Relaxed structures: amorphous Ge23S50Te27

A learned potential made each cell by melting and quenching, and DFT then relaxed it at 0 K.

A cell of the glass, with its volume free (Ge23S50Te27), relaxed in r2SCAN+rVV10:
100
Lattice="14.4225 0 0 0 14.4225 0 0 0 14.4225" pbc="T T T"
Te 12.233 3.138 0.069
Ge 4.699 6.749 0.432
Ge 6.157 13.377 0.559
Ge 8.282 11.478 1.103
S 5.475 0.987 1.245
Ge 7.246 8.088 1.181
S 13.877 11.087 1.305
Ge 1.85 0.172 1.541
S 2.83 12.582 1.476
S 14.038 14.394 1.539
Te 3.437 4.763 1.596
S 5.172 8.401 1.901
Ge 13.964 8.932 1.917
S 1.666 8.227 2.16
S 10.279 0.462 2.286
S 10.079 11.079 2.334
S 6.435 11.945 2.267
S 9.283 4.272 2.39
Te 13.335 4.676 2.666
S 8.897 7.954 2.656
Ge 13.966 12.616 2.919
S 2.09 1.673 3.216
Ge 10.431 12.976 3.425
S 12.43 8.444 3.468
Ge 8.698 6.003 3.712
Ge 3.004 12.291 3.677
Ge 11.052 4.206 3.824
S 7.463 1.987 3.986
Ge 2.369 8.714 4.207
Ge 9.481 1.132 4.272
S 4.679 13.629 4.319
S 3.862 10.377 4.368
S 12.362 12.622 4.438
S 1.037 12.68 4.599
S 6.739 5.606 4.653
Ge 3.512 1.028 4.804
S 14.251 5.437 4.87
S 3.59 6.983 4.878
S 10.415 5.933 5.113
S 4.612 2.923 5.22
Ge 13.618 7.55 5.151
S 9.253 13.554 5.244
S 10.994 2.442 5.255
S 0.745 9.13 5.624
S 6.564 9.111 5.812
S 10.149 10.094 5.946
Ge 6.54 2.09 6.002
Ge 6.708 6.971 6.457
S 2.5 0.531 6.741
S 6.29 0.135 7.048
Ge 3.195 6.871 7.09
S 12.502 7.547 7.083
Ge 8.383 9.362 7.09
S 7.591 3.518 7.348
S 13.396 11.174 7.332
Ge 11.824 9.649 7.406
Te 13.24 0.476 7.63
S 5.157 5.993 7.735
S 8.531 7.219 7.751
S 1.619 5.672 7.899
Ge 4.331 0.517 8.084
Te 2.838 9.296 8.249
S 7.767 10.926 8.571
S 10.618 13.055 8.767
Te 0.634 1.976 8.938
S 4.464 2.537 9.087
Te 4.069 12.696 9.355
Te 13.004 12.7 9.426
Te 6.837 2.756 9.542
S 10.973 9.362 9.462
Te 0.852 7.79 9.642
Ge 9.726 11.202 9.601
Te 10.398 2.693 9.864
Te 5.067 9.138 9.963
Te 1.599 13.325 10.659
S 14.311 9.834 10.76
Te 10.96 5.282 10.868
Te 4.44 6.751 11.093
Te 13.676 5.475 11.187
Te 13.742 2.278 11.386
S 13.125 14.313 11.604
S 9.21 11.508 11.735
Te 2.584 3.765 11.978
S 5.326 0.35 12.104
Te 10.023 1.095 12.069
Te 1.353 11.065 12.206
Te 11.339 11.422 12.844
Te 4.946 12.514 12.835
S 4.777 3.547 12.976
Te 8.184 2.809 13.116
S 3.538 7.659 13.16
Ge 4.386 1.476 13.788
Te 10.223 4.712 13.783
Te 11.081 8.772 13.779
S 2.179 1.086 13.955
Te 13.637 7.86 13.991
S 7.891 9.709 14.183
Te 1.332 4.822 14.346
S 8.331 13.351 14.335
S 6.87 6.262 14.361

A cell of the glass, with its volume free (Ge23S50Te27), relaxed in r2SCAN+rVV10:
100
Lattice="14.4152 0 0 0 14.4152 0 0 0 14.4152" pbc="T T T"
S 7.517 3.304 0.108
S 6.776 14.066 0.252
Ge 6.01 1.721 0.556
S 12.03 0.668 0.77
S 1.386 1.015 1.164
Ge 7.616 10.512 1.205
Te 11.815 6.056 1.529
Ge 8.664 14.01 1.5
S 5.423 10.604 1.664
Te 12.718 12.72 1.726
Te 10.412 3.711 1.922
Te 8.649 8.296 2.014
S 1.954 9.677 2.228
S 8.942 11.982 2.325
S 1.004 6.238 2.402
Te 12.692 9.749 2.538
S 5.204 2.167 2.597
Ge 0.557 13.977 2.598
S 2.567 12.968 2.818
S 4.573 7.268 2.921
S 8.687 1.032 3.214
Ge 2.442 7.738 3.214
Ge 5.384 9.322 3.511
S 11.703 2.891 3.734
Ge 6.548 0.886 3.858
Ge 2.311 11.077 3.915
Te 7.384 4.613 3.97
S 5.812 13.204 4.074
S 0.232 0.498 4.634
Ge 0.471 6.079 4.564
Te 7.609 9.102 4.643
Ge 12.166 10.535 4.827
S 9.408 5.63 4.857
S 12.767 6.567 4.988
S 1.029 3.992 5.085
S 4.065 10.334 5.06
S 1.863 7.641 5.379
S 0.726 11.086 5.528
S 11.994 12.641 5.538
Te 10.551 3.735 5.771
Ge 14.188 13.1 5.815
Te 5.568 5.387 5.882
S 6.389 1.463 6.014
S 10.674 9.37 5.981
Ge 5.827 13.717 6.242
Ge 12.708 6.645 7.241
Ge 1.07 4.156 7.29
S 7.179 12.342 7.38
S 12.099 1.517 7.5
S 3.983 13.335 7.476
S 13.675 8.631 7.772
S 1.541 2.062 7.916
S 6.909 5.083 7.876
S 2.746 5.517 7.886
Te 10.121 10.5 8.02
S 0.218 13.305 8
Te 10.272 6.411 8.076
S 13.621 4.819 8.275
Te 10.957 13.906 8.315
Ge 14.056 1.014 8.458
Ge 5.314 11.88 8.533
S 4.686 9.727 8.621
S 7.674 1.517 9.062
Ge 6.551 3.453 9.379
Te 12.312 9.57 9.534
S 4.451 2.785 9.716
Ge 3.352 4.728 9.883
S 1.507 8.107 10.429
Te 11.23 3.598 10.502
S 7.512 8.863 10.535
Te 11.362 6.394 10.607
Te 1.516 10.535 10.641
S 4.698 6.308 10.673
Ge 5.551 9.9 10.7
S 5.627 12.155 10.73
Te 10.881 0.237 10.945
Te 13.752 1.131 11.084
S 1.503 4.379 11.075
S 7.514 4.542 11.1
S 10.188 11.018 11.205
Te 7.703 0.62 11.3
Te 1.822 14.075 11.287
Ge 3.218 7.555 11.773
Ge 8.708 9.662 12.27
Ge 8.296 2.946 12.434
S 4.475 9.233 12.535
S 10.483 3.297 12.773
Ge 2.161 4.52 13.231
Te 11.557 11.69 13.193
Te 1.072 10.291 13.323
S 4.398 1.844 13.424
S 4.294 3.917 13.528
Te 13.108 5.728 13.525
Te 12.742 9.229 13.508
S 7.478 11.118 13.453
S 2.553 6.679 13.736
Te 9.829 7.843 13.67
Te 1.432 13.217 13.832
S 10.213 0.235 14.381
Te 0.081 3.446 14.389

A cell of the glass, with its volume free (Ge23S50Te27), relaxed in r2SCAN+rVV10:
100
Lattice="14.5063 0 0 0 14.5063 0 0 0 14.5063" pbc="T T T"
Ge 8.296 2.303 0.025
S 6.104 2.044 0.06
S 12.159 3.227 0.094
Te 7.286 11.44 0.12
Te 0.113 14.243 0.15
Te 0.926 10.915 0.825
S 8.897 4.261 0.958
Te 11.32 12.011 1.169
S 9.471 0.959 1.377
Te 4.85 11.833 1.361
Ge 10.562 2.918 1.655
Te 6.096 5.736 1.877
Te 11.033 6.975 1.864
Te 3.791 7.159 1.964
Te 0.943 2.987 2.07
S 0.754 8.851 2.204
Te 7.913 9.341 2.221
Te 8.866 11.873 2.699
Te 0.173 13.374 2.788
S 12.128 8.745 3.083
Te 0.472 5.3 3.504
Te 3.252 2.679 3.56
S 11.397 3.511 3.601
Te 12.415 0.097 3.837
S 2.751 6.017 3.873
Te 3.383 14.415 3.916
Te 10.038 5.588 3.982
S 5.805 14.309 3.974
S 3.114 10.463 4.141
Ge 1.052 9.567 4.298
S 8.681 8.234 4.498
Ge 10.624 9.269 4.657
S 10.276 11.464 4.795
S 13.962 10.954 5.087
S 6.269 3.071 5.176
Te 13.819 1.643 5.593
S 0.704 7.938 5.783
Ge 6.221 0.926 5.854
Ge 3.944 10.444 6.188
S 6.006 11.313 6.268
S 8.32 0.472 6.476
Ge 13.552 9.288 6.549
S 11.476 8.524 6.608
S 7.306 5.886 6.681
Ge 6.077 4.083 7.17
S 4.434 8.481 7.162
Te 0.019 13.974 7.154
S 4.567 0.62 7.307
S 3.867 4.309 7.442
S 2.539 11.524 7.529
Te 11.471 12.673 7.607
Ge 6.093 9.801 7.936
S 8.15 9.013 8.184
S 9.185 12.083 8.426
Ge 7.664 6.883 8.644
S 14.076 10.03 8.58
Ge 8.475 14.168 8.567
Te 0.58 3.277 8.73
S 7.067 3.042 8.853
Ge 5.608 1.372 9.132
S 10.084 0.993 9.435
Ge 3.074 3.635 9.449
Ge 3.223 10.725 9.493
Te 14.312 0.821 9.57
S 9.397 5.898 9.664
S 5.732 6.689 9.692
S 13.566 6.677 9.777
S 5.429 10.746 9.864
S 12.32 12.609 9.895
S 6.75 14.198 10.013
Ge 13.038 8.828 10.138
S 10.86 9.283 10.14
S 2.404 8.76 10.196
S 2.867 5.626 10.477
S 4.029 1.963 10.59
S 11.799 3.633 10.819
S 2.039 12.023 10.89
Ge 10.92 14.046 10.9
Ge 9.977 7.483 11.143
Ge 12.821 5.482 11.537
Ge 1.422 10.021 11.74
Ge 6.325 6.734 11.852
S 13.723 9.852 12.011
S 9.299 13.038 12.109
S 12.252 0.499 12.426
S 9.049 2.181 12.441
S 6.784 4.628 12.37
Te 8.058 8.521 12.494
Ge 11.249 2.486 12.692
Ge 3.066 5.935 12.672
S 11.35 6.685 12.719
S 14.437 4.747 12.85
S 4.612 7.525 13.023
Te 10.555 11.284 13.18
Te 0.848 6.906 13.545
Te 3.829 12.918 13.566
S 2.357 9.602 13.742
S 3.436 4.088 13.852
Te 2.619 0.761 14.228
Ge 5.619 4.244 14.256

A cell of the glass, with its volume free (Ge23S50Te27), relaxed in r2SCAN+rVV10:
100
Lattice="14.6607 0 0 0 14.6607 0 0 0 14.6607" pbc="T T T"
S 5.195 12.894 0.045
Te 12.278 12.963 0.025
S 3.141 3.415 0.334
Te 8.421 1.173 0.923
S 11.09 9.005 0.879
S 0.31 1.05 1.005
Ge 1.029 11.742 1.043
Ge 11.413 6.836 1.429
S 0.884 9.533 1.372
S 4.652 9.848 1.444
Te 2.864 6.491 1.597
Te 5.833 1.409 1.748
S 13.716 12.495 1.858
Te 5.561 6.128 1.999
Ge 4.415 12.01 1.95
Ge 2.83 8.959 2.33
S 13.364 6.911 2.489
S 2.393 12.708 2.514
S 9.901 5.931 2.812
Te 10.654 9.782 3.116
S 5.772 12.489 3.699
S 11.83 0.462 3.778
S 8.443 2.149 4.028
Te 5.401 4.288 4.052
Ge 12.626 8.365 4.061
S 3.531 0.689 4.272
S 12.301 3.768 4.323
S 3.03 9.37 4.528
S 0.953 6.267 4.593
S 0.932 2.837 4.709
Ge 10.984 5.51 4.748
Ge 9.861 0.617 4.83
S 8.966 13.244 4.772
S 14.177 9.75 4.85
S 0.33 13.893 4.87
Ge 4.488 13.514 5.188
Ge 1.208 8.368 5.323
Ge 1.696 0.889 5.541
Ge 13.021 14.585 5.579
S 11.918 7.204 5.835
Ge 13.78 3.266 5.951
Ge 8.617 2.99 6.1
S 9.235 5.131 6.103
Te 4.688 6.062 6.056
S 2.97 12.282 6.298
S 9.893 10.218 6.486
Ge 10.07 12.437 6.526
S 12.274 12.771 6.64
Ge 1.247 5.773 6.74
S 9.988 1.431 6.913
S 5.611 14.178 7.005
S 3.112 4.588 7.109
S 13.284 1.476 7.166
S 6.717 3.08 7.246
S 1.438 7.878 7.507
S 14.134 4.712 7.614
Te 7.758 7.542 7.611
S 2.144 0.9 7.734
Ge 3.548 13.792 7.855
S 6.734 9.662 8.175
Ge 8.748 10.613 8.387
S 8.952 12.839 8.437
Te 13.193 10.163 8.859
S 9.65 3.987 9.19
Ge 7.558 3.122 9.325
Te 1.669 11.442 9.598
Te 9.854 7.48 9.652
S 3.496 13.049 9.945
S 7.295 1.028 10.122
Te 2.656 5.418 10.2
S 9.616 9.799 10.253
Te 13.772 12.281 10.402
Te 4.258 3.266 10.597
S 6.361 4.502 10.58
Te 13.049 7.927 10.594
S 10.847 0.937 10.829
Te 5.879 8.257 11.022
Ge 10.564 3.145 11.054
S 12.43 4.246 11.451
Ge 8.802 1.049 11.792
Te 2.243 8.79 11.986
S 14.012 1.091 12.13
S 1.358 1.522 12.335
Te 5.775 10.599 12.39
S 8.975 3.138 12.627
Te 14.272 8.91 12.826
Te 2.664 6.222 12.886
Te 5.767 6.734 13.371
S 1.588 12.181 13.596
Te 8.459 13.912 13.607
Ge 12.542 4.035 13.715
Te 3.243 14.011 13.78
Te 4.967 2.274 13.888
Te 8.367 7.551 13.929
S 11.364 5.913 14.055
Te 7.989 10.3 14.073
S 14.656 4.498 14.246
Ge 13.282 0.66 14.269
Ge 1.179 2.593 14.309
S 11.665 2.191 14.617

A cell of the glass, with its volume free (Ge23S50Te27), relaxed in r2SCAN+rVV10:
100
Lattice="14.4427 0 0 0 14.4427 0 0 0 14.4427" pbc="T T T"
Ge 5.224 6.927 0.17
S 13.265 9.713 0.205
Ge 7.209 4.021 0.283
S 6.667 1.885 0.631
S 13.577 1.552 0.709
Te 1.193 9.096 0.72
S 5.191 4.781 0.802
Te 12.917 6.006 0.941
S 7.018 8.038 0.949
S 3.075 1.714 1.141
S 8.185 13.257 1.158
S 3.718 7.903 1.494
Ge 10.371 13.05 1.463
S 8.892 4.76 1.607
S 10.556 10.906 2.04
Ge 12.807 10.793 2.064
S 13.752 12.824 2.19
Te 0.41 4.39 2.267
Ge 5.538 8.92 2.38
S 2.395 11.136 2.411
S 5.794 11.095 2.517
Te 3.966 0.241 2.908
S 11.146 0.144 2.968
Te 9.348 1.652 3.351
Ge 0.683 11.698 3.604
S 2.979 3.649 3.921
Te 9.472 7.586 3.909
S 13.64 9.999 3.983
Te 14.43 6.436 4.098
Te 6.896 6.201 4.195
S 5.592 8.19 4.493
Te 4.332 11.446 4.508
Te 13.438 2.678 4.569
Te 2.139 1.168 4.722
S 6.736 3.132 4.819
Te 11.192 4.169 4.824
S 2.195 7.015 4.807
Te 9.029 10.153 4.845
Ge 2.818 5 5.632
Te 8.155 0.817 5.802
Te 1.391 12.877 5.782
Te 12.473 13.138 5.994
Te 9.66 12.871 6.354
Te 8.854 6.165 6.452
Te 6.133 11.889 6.687
Ge 5.913 3.654 6.778
S 4.699 5.553 6.76
Te 11.878 5.896 6.955
Te 7.48 9.512 7.072
Te 12.709 1.425 7.236
S 1.431 4.146 7.187
S 4.588 2 7.49
Te 9.958 2.404 7.79
S 14.113 8.286 8.124
Ge 2.943 3.152 8.486
Te 13.532 12.443 8.537
Te 7.684 4.295 8.602
S 10.879 9.677 8.632
S 2.394 10.84 8.832
Te 12.218 3.88 8.905
Ge 1.101 9.179 9.615
S 1.803 1.641 9.692
Ge 12.613 8.78 9.72
S 5.429 9.286 9.778
S 8.106 11.637 9.932
Te 11.493 13.356 10.043
S 3.751 4.382 10.183
S 2.34 7.424 10.157
Ge 10.245 11.138 10.19
Ge 3.896 10.751 10.505
S 4.73 12.834 10.642
S 11.776 7.037 10.893
S 8.229 7.957 10.951
Ge 7.173 9.924 11.016
S 14 9.91 11.078
Ge 2.832 2.734 11.362
S 12.949 1.366 11.884
Ge 10.199 8.211 11.985
S 7.64 14.229 12.136
S 10.705 10.346 12.241
S 4.574 1.717 12.269
Ge 2.846 8.005 12.258
S 4.906 7.08 12.431
S 2.906 10.253 12.453
Ge 5.967 12.746 12.514
S 8.091 4.736 12.786
S 1.388 3.466 12.925
S 1.55 14.191 12.866
S 6.656 10.677 13.054
Ge 0.295 1.553 13.23
S 1.31 7.15 13.587
S 11.821 4.559 13.717
Ge 3.477 0.488 13.773
Ge 11.914 0.849 13.802
S 9.964 1.91 14.049
S 11.514 13.119 13.966
Ge 9.799 5.406 14.102
S 10.081 7.627 14.138
Ge 8.195 0.529 14.165
S 4.742 13.178 14.351

A cell of the glass, with its volume free (Ge23S50Te27), relaxed in r2SCAN+rVV10:
100
Lattice="14.463 0 0 0 14.463 0 0 0 14.463" pbc="T T T"
S 4.097 8.275 0.032
Te 13.696 2.825 0.089
Ge 1.898 8.596 0.176
Te 6.986 1.228 0.3
Ge 4.223 6.039 0.353
S 0.723 6.688 0.364
S 12.457 9.398 0.403
Te 4.638 14.27 0.576
Te 12.087 4.932 0.709
S 6.339 5.377 0.668
Te 3.356 2.24 0.854
S 7.331 8.603 1.833
S 10.792 0.647 1.917
S 1.527 10.009 1.887
S 2.973 5.132 2.03
Ge 7.132 6.471 2.476
S 9.179 5.624 2.709
S 5.149 11.331 2.651
S 14.412 0.115 2.793
Te 7.112 2.143 2.843
S 8.656 11.811 2.931
Te 4.494 3.409 3.134
S 12.348 11.759 3.101
Ge 12.27 13.976 3.162
Te 14.43 8.887 3.301
Ge 5.927 9.361 3.395
S 4.278 7.94 3.608
S 10.587 8.819 3.558
Ge 10.454 11.015 3.989
S 14.116 3.409 4.129
S 3.254 13.901 4.354
S 12.656 6.285 4.467
Ge 4.643 12.197 4.648
Ge 14.044 1.26 4.682
Te 5.691 6.138 4.659
S 10.586 3.185 4.763
Ge 9.12 4.854 4.825
Ge 7.868 11.599 5.016
S 12.091 0.316 5.238
S 1.29 8.292 5.22
S 7.055 9.553 5.341
Ge 12.443 4.257 5.378
Ge 11.155 7.667 5.402
S 7.237 3.974 5.48
S 6.44 13.201 5.547
S 0.489 11.918 5.633
S 4.039 10.617 6.102
S 9.852 11.652 6.06
Ge 1.915 13.568 6.118
Ge 1.836 10.229 6.181
S 9.55 6.457 6.348
S 0.927 1.067 6.434
Te 2.833 4.361 6.498
S 12.167 9.102 6.762
Te 4.438 2.542 7.693
Te 3.715 6.774 7.656
Te 12.759 3.961 7.937
S 3.078 13.408 8.014
Te 8.708 2.488 8.223
Te 14.424 6.11 8.331
S 1.698 9.753 8.365
S 5.831 5.815 8.603
S 8.448 8.346 8.75
Te 12.477 7.992 8.883
S 6.433 12.155 8.986
Ge 2.029 11.82 9.171
S 10.525 1.425 9.372
S 14.367 12.233 9.667
Ge 6.57 7.593 9.752
S 4.749 8.918 9.773
Te 2.653 2.86 9.861
S 8.987 9.71 10.146
Te 8.04 4.334 10.294
Te 14.255 0.052 10.405
Ge 5.24 10.969 10.455
S 9.765 12.598 10.654
Ge 7.543 12.718 10.833
S 3.25 11.8 11.04
Ge 9.645 0.323 11.102
Te 10.627 4.77 11.102
S 7.412 0.443 11.315
S 2.495 6.688 11.569
Te 3.676 1.14 11.75
S 12.218 10.589 11.76
S 13.172 7.173 11.938
Te 14.376 3.704 12.007
Te 9.59 8.478 12.155
Te 7.164 7.148 12.258
S 6.49 11.369 12.282
Te 3.763 4.861 12.51
Ge 0.595 6.138 12.616
Te 1.248 0.015 12.68
S 1.177 9.756 12.834
S 10.719 1.178 12.883
Ge 13.508 9.141 12.879
Te 9.732 4.771 13.75
Ge 11.827 11.292 13.853
S 9.829 12.171 14.263
S 13.062 13.119 14.3
Ge 11.029 14.068 14.426
